Relaxed structures: P63/mcm Sc5Si3(0001) on P42/mnm TaO2(100)

2 cells of Sc5Si3(0001) on 7 of TaO2(100), with [11-20] along [012]; the film is strained by −4.1% and −4.2% in the plane and +2.0% along its normal. The learned potential PET-MAD placed the film on the substrate, for up to three pairs of terminations. DFT then relaxed up to 6 Å on each side of the interface, with the rest of the substrate held and the rest of the film rigid, and the same atoms of each slab alone.

The interface (70 O, 40 Sc, 24 Si and 35 Ta atoms), relaxed in r2SCAN+rVV10:
169
Lattice="-5.7068 4.948 0 -8.5602 -9.896 0 0 0 38.4" pbc="T T F"
O -12.837 -4.563 7.657
O -9.983 -4.563 7.657
O -7.13 -4.563 7.657
O -4.277 -4.563 7.657
O -7.13 0.385 7.657
O -4.277 0.385 7.657
O -1.423 0.385 7.657
Ta -11.409 -5.001 8.893
Ta -8.555 -5.001 8.893
Ta -5.702 -5.001 8.893
Ta -8.555 -0.053 8.893
Ta -5.702 -0.053 8.893
Ta -2.848 -0.053 8.893
Ta -5.702 4.895 8.893
O -9.984 -6.28 9.586
O -7.131 -6.28 9.586
O -9.984 -1.332 9.586
O -7.131 -1.332 9.586
O -4.277 -1.332 9.586
O -1.424 -1.332 9.586
O -4.277 3.616 9.586
O -8.565 -8.613 10.244
O -11.418 -3.665 10.244
O -8.565 -3.665 10.244
O -5.711 -3.665 10.244
O -8.565 1.283 10.244
O -5.711 1.283 10.244
O -2.858 1.283 10.244
Ta -9.988 -7.442 11.27
Ta -7.134 -7.442 11.27
Ta -9.988 -2.494 11.27
Ta -7.134 -2.494 11.27
Ta -4.281 -2.494 11.27
Ta -7.134 2.454 11.27
Ta -4.281 2.454 11.27
O -11.418 -6.28 12.239
O -8.564 -6.28 12.239
O -5.711 -6.28 12.239
O -8.564 -1.332 12.239
O -5.711 -1.332 12.239
O -2.858 -1.332 12.239
O -5.711 3.616 12.239
O -12.843 -3.845 12.691
O -9.989 -3.845 12.691
O -7.136 -3.845 12.691
O -4.283 -3.845 12.691
O -7.136 1.103 12.691
O -4.283 1.103 12.691
O -1.429 1.103 12.691
Ta -11.414 -4.948 13.736
Ta -8.56 -4.948 13.736
Ta -5.707 -4.948 13.736
Ta -8.56 0 13.736
Ta -5.707 0 13.736
Ta -2.853 0 13.736
Ta 0 0 13.736
O -12.848 -6.085 14.732
O -10.006 -6.103 14.715
O -7.149 -6.074 14.692
O -1.399 -1.163 14.692
O -9.965 -1.132 14.67
O -7.14 -1.092 14.686
O -4.281 -1.134 14.697
O -11.474 -3.498 15.021
O -8.462 -3.521 15.007
O -8.594 -8.571 15.241
O -5.712 -3.537 15.192
O -2.816 1.302 15.233
O -8.593 1.352 15.168
O -5.676 1.368 15.245
Ta -7.166 -7.491 16.169
Ta -7.276 -2.388 16.205
Ta -4.196 -2.416 16.23
Ta -7.25 2.518 16.192
Ta -4.188 2.489 16.199
Ta -10.036 -7.419 16.3
Ta -9.913 -2.619 16.297
O -5.715 -6.235 16.857
O -8.579 -6.105 16.996
O -5.738 -1.233 17.006
O -11.436 -6.156 17.131
O -2.796 -1.147 17.115
O -8.545 -1.184 17.24
O -5.707 3.386 17.178
O -4.175 -3.783 17.749
O -6.838 -3.644 17.689
O -7.51 -8.354 17.929
O -7.07 1.234 17.862
O -4.325 1.239 17.869
O -1.53 1.27 17.985
Ta -11.49 -4.406 18.124
Ta -8.685 -4.446 18.061
Ta -5.583 -5.055 18.264
O -10.069 -3.001 18.424
Ta -5.703 -0.257 18.731
Ta -8.306 0.037 18.905
Ta -3.044 0.021 18.892
O -4.16 -1.625 19.027
Sc -5.65 2.569 19.111
O -12.902 -5.694 19.215
O -7.165 -5.512 19.192
Ta -8.711 -9.3 19.31
O -9.922 -5.363 19.351
O -1.423 -1.054 19.57
O -7.157 -1.474 19.658
O -4.535 -5.158 19.883
Sc -4.642 -2.913 20.343
Sc -8.388 -6.46 20.393
Sc -11.511 -5.401 20.697
Si -4.503 -0.133 21.322
Sc -1.905 -1.075 21.643
Si -8.154 1.201 21.6
Si -11.702 -2.858 21.706
Sc -7.004 -1.233 21.668
Sc -10.203 -0.609 21.974
Sc -8.514 -8.636 22.317
Si -6.534 -3.772 22.277
Sc -9.161 -3.596 22.328
Sc -2.965 1.823 22.26
Si -5.02 3.636 22.311
Si -9.714 -6.233 22.632
Sc -4.353 -2.442 23.328
Sc -5.981 1.376 23.298
Sc -7.2 -6.08 23.476
Sc -11.71 -4.849 23.62
Si -3.982 2.673 24.837
Si -9.311 -4.764 24.928
Si -5.308 -4.707 24.87
Sc -7.368 -2.973 24.945
Si -2.2 -2.312 24.981
Si -5.88 -0.788 24.967
Sc -8.415 -0.028 24.958
Sc -6.011 4.434 24.993
Sc -9.902 -7.414 25.148
Sc -10.47 -2.363 25.138
Sc -3.311 0.103 25.098
Si -7.405 -8.209 25.168
Sc -7.329 -5.902 26.502
Sc -11.617 -5.079 26.501
Sc -4.484 -2.605 26.501
Sc -5.902 1.52 26.502
Sc -9.105 -3.574 27.949
Sc -1.971 -1.1 27.949
Sc -8.467 -8.607 27.95
Si -9.62 -6.255 27.965
Si -6.493 -3.747 27.977
Si -11.593 -2.765 27.976
Sc -7.04 -1.185 27.95
Sc -10.136 -0.588 27.951
Si -4.459 -0.291 27.976
Si -8.193 1.167 27.965
Sc -3.003 1.885 27.951
Si -5.066 3.675 27.977
Sc -7.337 -5.903 29.501
Sc -11.61 -5.082 29.5
Sc -4.476 -2.608 29.5
Sc -5.91 1.519 29.501
Si -7.443 -8.252 30.728
Si -5.25 -4.827 30.735
Si -9.308 -4.632 30.742
Si -2.174 -2.159 30.742
Si -6.016 -0.83 30.728
Si -3.823 2.595 30.735
Sc -9.821 -7.298 30.805
Sc -7.296 -3.049 30.809
Sc -10.59 -2.415 30.811
Sc -8.394 0.124 30.805
Sc -3.456 0.059 30.811
Sc -5.869 4.373 30.809

The strained slab of P63/mcm Sc5Si3(0001) alone (40 Sc and 24 Si atoms), relaxed in r2SCAN+rVV10:
64
Lattice="-5.7068 4.948 0 -8.5602 -9.896 0 0 0 24" pbc="T T F"
Sc -7.304 -5.806 6.828
Sc -11.673 -5.098 6.826
Sc -4.547 -2.625 6.828
Sc -5.877 1.607 6.826
Si -9.63 -6.199 8.135
Si -11.63 -2.735 8.127
Si -4.496 -0.262 8.132
Si -8.204 1.224 8.132
Si -6.506 -3.713 8.29
Si -5.078 3.708 8.276
Sc -8.436 -8.548 8.575
Sc -9.138 -3.586 8.576
Sc -7.01 -1.124 8.576
Sc -2.003 -1.111 8.575
Sc -10.19 -0.519 8.56
Sc -3.056 1.954 8.562
Sc -7.377 -5.896 9.8
Sc -11.611 -5.012 9.799
Sc -4.473 -2.538 9.8
Sc -5.951 1.531 9.799
Si -7.369 -8.182 11.331
Si -9.345 -4.693 11.33
Si -5.352 -4.714 11.287
Si -2.211 -2.219 11.333
Si -5.942 -0.759 11.328
Si -3.925 2.708 11.288
Sc -9.866 -7.377 11.402
Sc -7.41 -2.929 11.36
Sc -10.495 -2.333 11.402
Sc -8.44 0.045 11.403
Sc -3.362 0.141 11.4
Sc -5.983 4.493 11.364
Sc -7.347 -5.866 12.837
Sc -11.635 -5.042 12.836
Sc -4.501 -2.568 12.836
Sc -5.92 1.556 12.837
Sc -8.485 -8.571 14.285
Si -9.638 -6.219 14.3
Si -6.511 -3.71 14.312
Sc -9.123 -3.537 14.284
Si -11.611 -2.728 14.31
Sc -7.058 -1.149 14.285
Sc -1.989 -1.063 14.284
Sc -10.154 -0.552 14.286
Si -4.477 -0.254 14.31
Si -8.211 1.203 14.3
Sc -3.021 1.922 14.286
Si -5.084 3.712 14.312
Sc -7.354 -5.866 15.836
Sc -11.628 -5.045 15.835
Sc -4.494 -2.571 15.835
Sc -5.928 1.556 15.836
Si -7.461 -8.215 17.063
Sc -9.839 -7.261 17.14
Si -5.267 -4.79 17.07
Si -9.326 -4.596 17.077
Sc -7.314 -3.012 17.144
Sc -10.607 -2.378 17.146
Si -2.192 -2.122 17.077
Si -6.034 -0.793 17.063
Sc -3.474 0.096 17.146
Sc -8.412 0.161 17.14
Si -3.841 2.632 17.07
Sc -5.887 4.41 17.144

The interface (70 O, 40 Sc, 24 Si and 35 Ta atoms), relaxed in r2SCAN+rVV10:
169
Lattice="-5.7068 4.948 0 -8.5602 -9.896 0 0 0 38.4" pbc="T T F"
O -12.837 -4.563 7.326
O -9.983 -4.563 7.326
O -7.13 -4.563 7.326
O -4.277 -4.563 7.326
O -7.13 0.385 7.326
O -4.277 0.385 7.326
O -1.423 0.385 7.326
Ta -11.409 -5.001 8.562
Ta -8.555 -5.001 8.562
Ta -5.702 -5.001 8.562
Ta -8.555 -0.053 8.562
Ta -5.702 -0.053 8.562
Ta -2.848 -0.053 8.562
Ta -5.702 4.895 8.562
O -9.984 -6.28 9.255
O -7.131 -6.28 9.255
O -9.984 -1.332 9.255
O -7.131 -1.332 9.255
O -4.277 -1.332 9.255
O -1.424 -1.332 9.255
O -4.277 3.616 9.255
O -8.565 -8.613 9.912
O -11.418 -3.665 9.912
O -8.565 -3.665 9.912
O -5.711 -3.665 9.912
O -8.565 1.283 9.912
O -5.711 1.283 9.912
O -2.858 1.283 9.912
Ta -9.988 -7.442 10.938
Ta -7.134 -7.442 10.938
Ta -9.988 -2.494 10.938
Ta -7.134 -2.494 10.938
Ta -4.281 -2.494 10.938
Ta -7.134 2.454 10.938
Ta -4.281 2.454 10.938
O -11.418 -6.28 11.908
O -8.564 -6.28 11.908
O -5.711 -6.28 11.908
O -8.564 -1.332 11.908
O -5.711 -1.332 11.908
O -2.858 -1.332 11.908
O -5.711 3.616 11.908
O -12.843 -3.845 12.359
O -9.989 -3.845 12.359
O -7.136 -3.845 12.359
O -4.283 -3.845 12.359
O -7.136 1.103 12.359
O -4.283 1.103 12.359
O -1.429 1.103 12.359
Ta -11.414 -4.948 13.404
Ta -8.56 -4.948 13.404
Ta -5.707 -4.948 13.404
Ta -8.56 0 13.404
Ta -5.707 0 13.404
Ta -2.853 0 13.404
Ta 0 0 13.404
O -12.886 -6.083 14.336
O -9.99 -1.147 14.326
O -9.979 -6.075 14.376
O -7.133 -6.068 14.377
O -7.1 -1.104 14.381
O -4.28 -1.106 14.404
O -1.436 -1.092 14.405
O -8.578 -8.487 14.847
O -11.469 -3.607 14.777
O -5.732 -3.554 14.771
O -8.524 -3.521 14.814
O -8.564 1.384 14.786
O -5.757 1.45 14.798
O -2.817 1.395 14.767
Ta -4.18 2.517 15.826
Ta -10.017 -7.436 15.908
Ta -10.088 -2.468 15.922
Ta -7.105 -2.513 15.928
Ta -4.319 -2.546 15.916
Ta -7.216 2.464 15.871
Ta -7 -7.388 15.967
O -11.348 -6.094 16.666
O -5.628 -6.04 16.688
O -8.488 -1.348 16.701
O -8.61 -6.315 16.826
O -2.953 -1.345 16.812
O -5.76 3.513 16.819
O -5.688 -1.391 16.923
O -4.466 1.128 17.132
O -13.226 -3.874 17.314
O -7.041 -3.915 17.271
O -4.185 -3.907 17.32
O -7.182 1.096 17.259
O -9.636 -3.843 17.353
O -1.558 1.147 17.502
Ta -11.393 -4.489 17.783
Ta -3.112 0.075 18.22
Ta -8.544 -0.025 18.437
Ta -5.758 0.063 18.352
Ta -5.768 4.785 18.44
Ta -8.357 -5.094 18.488
Ta -5.635 -5.016 18.506
O -7.024 -6.53 18.733
O -12.632 -5.915 18.771
O -9.817 -1.504 18.815
O -1.661 -1.07 18.948
O -7.054 -1.399 19.124
O -4.334 -1.317 19.473
O -11.559 -3.699 19.587
Si -7.001 -3.007 19.711
Sc -9.828 -2.919 20.246
Si -3.954 1.358 20.389
Sc -4.4 -3.206 20.515
Si -7.504 1.255 20.506
Sc -7.219 -7.359 20.578
Sc -11.959 -5.549 20.644
Si -9.314 -5.665 20.846
Sc -2.481 -0.965 20.831
Sc -5.765 -0.708 21.048
Si -8.629 -9.659 21.103
Si -5.235 -5.657 21.259
Sc -10.371 -7.907 21.972
Sc -7.33 -4.245 22.046
Sc -5.642 2.542 22.093
Sc -8.447 -0.71 22.216
Si -8.148 -6.717 23.315
Si -4.917 -4.402 23.332
Si -1.455 -0.385 23.468
Sc -10.148 -4.964 23.578
Sc -13.213 -4.364 23.634
Sc -2.94 -2.598 23.617
Sc -11.189 -2.074 23.607
Si -12.086 -6.785 23.722
Sc -3.968 0.366 23.744
Si -6.583 0.531 23.76
Si -8.626 -2.811 23.919
Sc -6.009 -2.041 23.958
Sc -10.005 -7.952 25.08
Sc -7.184 -4.769 25.107
Sc -8.749 -0.413 25.14
Sc -5.839 2.791 25.124
Sc -7.157 -7.599 26.589
Sc -11.839 -5.612 26.586
Sc -9.792 -3.243 26.578
Sc -4.706 -3.138 26.586
Sc -2.658 -0.769 26.578
Sc -5.73 -0.177 26.589
Si -8.626 -9.767 26.652
Si -9.229 -5.802 26.66
Si -5.225 -5.833 26.652
Si -7.199 -2.345 26.652
Si -7.803 1.62 26.66
Si -3.798 1.589 26.652
Sc -10.073 -7.963 28.143
Sc -7.216 -4.657 28.143
Sc -8.646 -0.541 28.143
Sc -5.789 2.765 28.143
Sc -10.124 -5.024 29.416
Sc -13.216 -4.431 29.426
Sc -2.99 -2.55 29.416
Sc -11.154 -2.047 29.42
Sc -6.082 -1.957 29.426
Sc -4.021 0.427 29.42
Si -12.075 -6.84 29.726
Si -8.103 -6.78 29.71
Si -4.941 -4.366 29.726
Si -8.61 -2.834 29.728
Si -1.476 -0.36 29.728
Si -6.677 0.642 29.71
Sc -10.063 -7.956 31.144
Sc -7.223 -4.668 31.143
Sc -8.637 -0.534 31.144
Sc -5.797 2.754 31.143

The strained slab of P63/mcm Sc5Si3(0001) alone (40 Sc and 24 Si atoms), relaxed in r2SCAN+rVV10:
64
Lattice="-5.7068 4.948 0 -8.5602 -9.896 0 0 0 24" pbc="T T F"
Si -8.616 -9.723 6.81
Sc -7.311 -7.498 6.807
Si -5.296 -5.887 6.799
Sc -11.925 -5.717 6.805
Si -9.345 -5.733 6.784
Sc -9.731 -3.181 6.808
Sc -4.792 -3.242 6.805
Si -7.189 -2.301 6.812
Sc -2.598 -0.707 6.807
Sc -5.884 -0.076 6.807
Si -3.87 1.535 6.801
Si -7.919 1.69 6.783
Sc -10.129 -7.932 8.087
Sc -7.279 -4.647 8.087
Sc -8.703 -0.509 8.087
Sc -5.854 2.776 8.087
Sc -10.191 -5 9.634
Sc -13.268 -4.408 9.646
Sc -3.057 -2.526 9.635
Sc -11.216 -2.035 9.644
Sc -6.135 -1.934 9.646
Sc -4.082 0.439 9.644
Si -12.131 -6.783 9.658
Si -8.133 -6.785 9.669
Si -4.998 -4.309 9.659
Si -8.704 -2.823 9.655
Si -1.571 -0.349 9.656
Si -6.706 0.637 9.669
Sc -10.134 -7.935 11.155
Sc -7.283 -4.638 11.155
Sc -8.707 -0.514 11.155
Sc -5.855 2.784 11.155
Sc -7.217 -7.579 12.593
Sc -11.9 -5.592 12.59
Sc -9.852 -3.222 12.582
Sc -4.766 -3.118 12.59
Sc -2.719 -0.748 12.582
Sc -5.791 -0.157 12.593
Si -8.686 -9.747 12.656
Si -9.29 -5.782 12.664
Si -5.286 -5.812 12.656
Si -7.26 -2.325 12.656
Si -7.863 1.64 12.664
Si -3.859 1.61 12.656
Sc -10.134 -7.943 14.147
Sc -7.277 -4.636 14.147
Sc -8.707 -0.521 14.147
Sc -5.85 2.786 14.147
Sc -10.185 -5.004 15.42
Sc -13.276 -4.411 15.43
Sc -3.051 -2.53 15.42
Sc -11.215 -2.027 15.424
Sc -6.143 -1.936 15.43
Sc -4.082 0.447 15.424
Si -8.164 -6.76 15.714
Si -5.002 -4.346 15.73
Si -8.67 -2.814 15.732
Si -1.537 -0.34 15.732
Si -6.737 0.662 15.714
Si -3.575 3.076 15.73
Sc -10.124 -7.936 17.148
Sc -7.284 -4.647 17.147
Sc -8.697 -0.514 17.148
Sc -5.857 2.775 17.147

The interface (70 O, 40 Sc, 24 Si and 35 Ta atoms), relaxed in r2SCAN+rVV10:
169
Lattice="-5.7068 4.948 0 -8.5602 -9.896 0 0 0 38.4" pbc="T T F"
O -12.837 -4.563 7.098
O -9.983 -4.563 7.098
O -7.13 -4.563 7.098
O -4.277 -4.563 7.098
O -7.13 0.385 7.098
O -4.277 0.385 7.098
O -1.423 0.385 7.098
Ta -11.409 -5.001 8.334
Ta -8.555 -5.001 8.334
Ta -5.702 -5.001 8.334
Ta -8.555 -0.053 8.334
Ta -5.702 -0.053 8.334
Ta -2.848 -0.053 8.334
Ta -5.702 4.895 8.334
O -9.984 -6.28 9.027
O -7.131 -6.28 9.027
O -9.984 -1.332 9.027
O -7.131 -1.332 9.027
O -4.277 -1.332 9.027
O -1.424 -1.332 9.027
O -4.277 3.616 9.027
O -8.565 -8.613 9.685
O -11.418 -3.665 9.685
O -8.565 -3.665 9.685
O -5.711 -3.665 9.685
O -8.565 1.283 9.685
O -5.711 1.283 9.685
O -2.858 1.283 9.685
Ta -9.988 -7.442 10.711
Ta -7.134 -7.442 10.711
Ta -9.988 -2.494 10.711
Ta -7.134 -2.494 10.711
Ta -4.281 -2.494 10.711
Ta -7.134 2.454 10.711
Ta -4.281 2.454 10.711
O -11.418 -6.28 11.681
O -8.564 -6.28 11.681
O -5.711 -6.28 11.681
O -8.564 -1.332 11.681
O -5.711 -1.332 11.681
O -2.858 -1.332 11.681
O -5.711 3.616 11.681
O -12.843 -3.845 12.132
O -9.989 -3.845 12.132
O -7.136 -3.845 12.132
O -4.283 -3.845 12.132
O -7.136 1.103 12.132
O -4.283 1.103 12.132
O -1.429 1.103 12.132
Ta -11.414 -4.948 13.177
Ta -8.56 -4.948 13.177
Ta -5.707 -4.948 13.177
Ta -8.56 0 13.177
Ta -5.707 0 13.177
Ta -2.853 0 13.177
Ta 0 0 13.177
O -10.003 -1.26 14.049
O -7.122 -6.101 14.127
O -10.002 -6.158 14.16
O -7.119 -1.076 14.167
O -4.284 -1.091 14.215
O -1.445 -1.147 14.181
O -12.859 -6.072 14.256
O -8.716 -8.567 14.641
O -11.686 -3.584 14.648
O -5.598 -3.601 14.639
O -8.216 -3.537 14.59
O -8.579 1.326 14.636
O -2.926 1.334 14.686
O -5.683 1.41 14.713
Ta -9.944 -2.849 15.208
Ta -7.444 -7.404 15.571
Ta -6.878 -2.375 15.596
Ta -10.108 -7.375 15.683
Ta -4.204 -2.426 15.698
Ta -7.221 2.414 15.707
Ta -4.226 2.445 15.769
O -11.399 -1.671 16.274
O -8.618 -1.589 16.294
O -8.53 -6.244 16.646
O -2.753 -1.356 16.736
O -5.796 3.488 16.654
O -11.382 -6.245 16.8
O -5.664 -1.36 16.861
O -10.054 -3.783 16.968
O -7.1 -3.811 16.968
O -4.314 -3.965 17.111
O -12.986 -3.752 17.093
O -7.124 0.911 17.086
O -4.274 1.032 17.262
O -1.503 1.261 17.32
Ta -5.823 -5.209 17.487
Ta -8.319 -0.413 17.936
Ta -11.558 -4.675 18.143
Ta -8.57 -9.883 18.211
Ta -8.628 -4.065 18.405
Ta -2.809 -0.129 18.354
Ta -5.514 -0.134 18.489
O -10.188 -0.79 18.703
O -4.239 3.495 18.695
O -8.019 -2.222 18.774
Sc -10.848 -7.258 18.96
O -9.817 -5.526 19.022
O -4.122 -1.635 18.989
O -6.999 -5.127 19.056
Sc -4.449 -3.639 19.39
O -1.404 -1.202 19.417
Sc -5.522 2.709 20.088
Si -7.585 0.698 20.242
Si -12.812 -4.634 20.454
Si -3.709 0.875 20.663
Sc -8.113 -1.985 20.823
Sc -10.214 -4.324 20.97
Sc -3.034 -1.707 20.953
Sc -7.099 -4.901 21.131
Sc -1.079 0.506 21.063
Si -10.723 -1.607 21.433
Si -9.215 -6.79 21.495
Si -5.615 -2.611 21.548
Sc -11.742 -6.833 22.305
Sc -5.775 0.001 22.255
Sc -9.523 0.529 22.337
Sc -6.998 -7.867 22.441
Si -9.436 -7.999 23.619
Si -6.071 -5.625 23.712
Si -4.272 -2.075 23.683
Sc -8.793 -5.4 23.939
Sc -2.802 0.101 23.948
Si -11.33 -4.619 23.967
Sc -6.752 -3.042 23.991
Sc -9.781 -2.446 23.982
Si -7.84 -0.618 24.003
Sc -7.432 2.139 24.049
Sc -5.405 4.454 24.047
Si -4.828 1.889 24.106
Sc -7.042 -7.712 25.428
Sc -11.326 -6.889 25.43
Sc -4.193 -4.415 25.43
Sc -5.615 -0.289 25.428
Sc -10.184 -4.178 26.848
Sc -3.051 -1.704 26.848
Si -9.053 -6.529 26.897
Si -12.771 -5.097 26.896
Sc -7.104 -4.779 26.854
Si -5.637 -2.623 26.896
Sc -8.124 -1.805 26.855
Si -10.723 -1.612 26.901
Sc -0.99 0.669 26.855
Si -7.627 0.893 26.897
Si -3.589 0.862 26.901
Sc -5.677 2.643 26.854
Sc -7.042 -7.712 28.323
Sc -5.615 -0.29 28.323
Sc -11.325 -6.884 28.475
Sc -4.192 -4.41 28.475
Sc -8.849 -5.401 29.652
Sc -6.717 -3.011 29.663
Sc -9.849 -2.36 29.655
Sc -2.715 0.114 29.655
Sc -7.422 2.021 29.652
Sc -5.29 4.411 29.663
Si -9.266 -8.068 29.894
Si -6.239 -5.609 29.895
Si -11.336 -4.511 29.906
Si -4.202 -2.037 29.906
Si -7.839 -0.645 29.894
Si -4.812 1.812 29.895
Sc -7.049 -7.703 31.281
Sc -5.622 -0.281 31.281

The strained slab of P63/mcm Sc5Si3(0001) alone (40 Sc and 24 Si atoms), relaxed in r2SCAN+rVV10:
64
Lattice="-5.7068 4.948 0 -8.5602 -9.896 0 0 0 25.6" pbc="T T F"
Sc -11.321 -6.846 6.903
Sc -4.186 -4.373 6.902
Si -9.066 -6.472 8.24
Si -12.747 -5.067 8.236
Si -5.613 -2.593 8.231
Si -7.639 0.949 8.241
Si -10.697 -1.527 8.294
Si -3.564 0.947 8.293
Sc -10.229 -4.122 8.537
Sc -3.095 -1.648 8.536
Sc -7.07 -4.766 8.553
Sc -8.085 -1.696 8.552
Sc -0.951 0.778 8.55
Sc -5.644 2.655 8.554
Sc -7.038 -7.663 9.722
Sc -5.611 -0.242 9.722
Sc -11.303 -6.811 9.858
Sc -4.17 -4.336 9.857
Si -9.305 -8.003 11.297
Si -6.191 -5.51 11.279
Si -11.299 -4.497 11.3
Sc -9.828 -2.335 11.332
Si -4.165 -2.023 11.301
Si -7.879 -0.58 11.297
Sc -2.694 0.139 11.331
Si -4.763 1.912 11.279
Sc -8.803 -5.319 11.355
Sc -6.737 -2.937 11.362
Sc -7.376 2.103 11.355
Sc -5.31 4.484 11.36
Sc -7.029 -7.65 12.804
Sc -11.313 -6.828 12.806
Sc -4.179 -4.354 12.806
Sc -5.602 -0.228 12.804
Sc -7.091 -4.718 14.229
Sc -10.171 -4.116 14.223
Sc -8.111 -1.743 14.23
Sc -3.038 -1.642 14.223
Sc -0.977 0.731 14.23
Sc -5.664 2.704 14.229
Si -9.04 -6.468 14.273
Si -12.757 -5.035 14.272
Si -5.624 -2.561 14.272
Si -10.71 -1.55 14.276
Si -3.576 0.924 14.276
Si -7.613 0.954 14.273
Sc -7.029 -7.651 15.699
Sc -5.602 -0.229 15.699
Sc -11.312 -6.822 15.851
Sc -4.178 -4.348 15.851
Sc -8.835 -5.34 17.028
Sc -6.704 -2.95 17.039
Sc -9.836 -2.298 17.031
Sc -2.702 0.176 17.031
Sc -7.409 2.082 17.028
Sc -5.277 4.472 17.039
Si -9.253 -8.006 17.269
Si -6.226 -5.548 17.271
Si -11.323 -4.45 17.281
Si -4.189 -1.976 17.281
Si -7.826 -0.584 17.269
Si -4.799 1.874 17.271
Sc -7.036 -7.641 18.656
Sc -5.609 -0.219 18.656
